Relaxed crystal structures

CuCo5S8 (F-43m), relaxed in revTPSS:
{"group": "F-43m", "cell": {"a": 9.374}, "sites": [["Cu", "4a", 0, 0, 0], ["Co", "4c", 0.25, 0.25, 0.25], ["Co", "16e", 0.6257, 0.6257, 0.6257], ["S", "16e", 0.385, 0.385, 0.385], ["S", "16e", 0.8623, 0.8623, 0.8623]]}
